Computed properties of Fe7GaN2 (P4/mmm)

Fe7GaN2 was derived from Mn7InN2 (P4/mmm; itself a constructed crystal) by replacing Mn by Fe, then replacing In by Ga.

How was it computed?
We optimised the atoms and lattice with plane-wave PBEsol in VASP, keeping the symmetry. We then ran the hybrid HSE06 (VASP) on the result. For comparison we relaxed it with the machine-learned potential PET-OMat-S.

Computing times, on virtual CPUs of a shared Intel Xeon server
Method | k-points | One run
PBEsol (VASP) | 8×8×4 | not given
SCAN (VASP) | 8×8×4 | not given
HSE06 (VASP) | 4×4×2 | not given
PET-OMat-S | n/a | under 1 s on 1 CPU
PBEsol+DMFT (w2dynamics) | 12×12×6 | 12 min on 16 CPUs
One run is the wall time to compute the 10-atom cell from scratch, at fixed geometry with those k-points, plus any analysis of its bands, orbitals and charges, which differs between methods. DMFT's k-points and times are for primitive cells, which can have fewer atoms, and one run covers its bands and all the iterations of its loop.

The anisotropy is the energy with the spins across an axis, as a mean over such directions, less that with them along it. Here that axis is the crystal's main axis of symmetry. It is the spin-orbit part alone, with no dipolar or shape energy, for a perfectly ordered crystal at 0 K, from the magnetic force theorem on a finer k-mesh than the one listed (in the first method, 18×18×9). In tests on 17 metals, PBEsol gave the measured sign for 16, but came within a factor of two for only 10. The spins were started parallel, and another order may lie lower.

What does the calculation predict?
Property | PBEsol | HSE06 | PET-OMat-S
Formation energy (eV/atom) | −0.205 | n/a | −0.124
Spin moment per atom (μB) | 1.04 | 1.75 | n/a
Volume per atom (Å³) | 10.12 | n/a | 10.81
Magnetocrystalline anisotropy (positive for an easy axis), in meV/atom | −0.002 | n/a | n/a

It has no band gap in PBEsol, and the states at the Fermi level are mainly Fe d. Dynamical mean-field theory (PBEsol+DMFT in w2dynamics; U = 7.2 eV and J = 0.82 eV on Fe d; a static U of 6 eV on N p) describes the paramagnet at 600 K. Such results depend on U and J, and some true Mott insulators stay metals. The paramagnet is a metal whose carriers scatter off the localised d electrons of Fe, so no mass enhancement is given. It has unscreened d moments of up to 2.7 μB.

What is known of its stability?
At 0 K, PET-OMat-S finds no imaginary vibration in a supercell of 40 atoms.

Where are the atoms?
Tetragonal, P4/mmm (No. 123), with a = 3.698 Å, c = 7.396 Å
N 2g (0, 0, 0.249)
Fe 1a (0, 0, 0), 1b (0, 0, 1/2), 1c (1/2, 1/2, 0), 4i (0, 1/2, 0.255)
Ga 1d (1/2, 1/2, 1/2)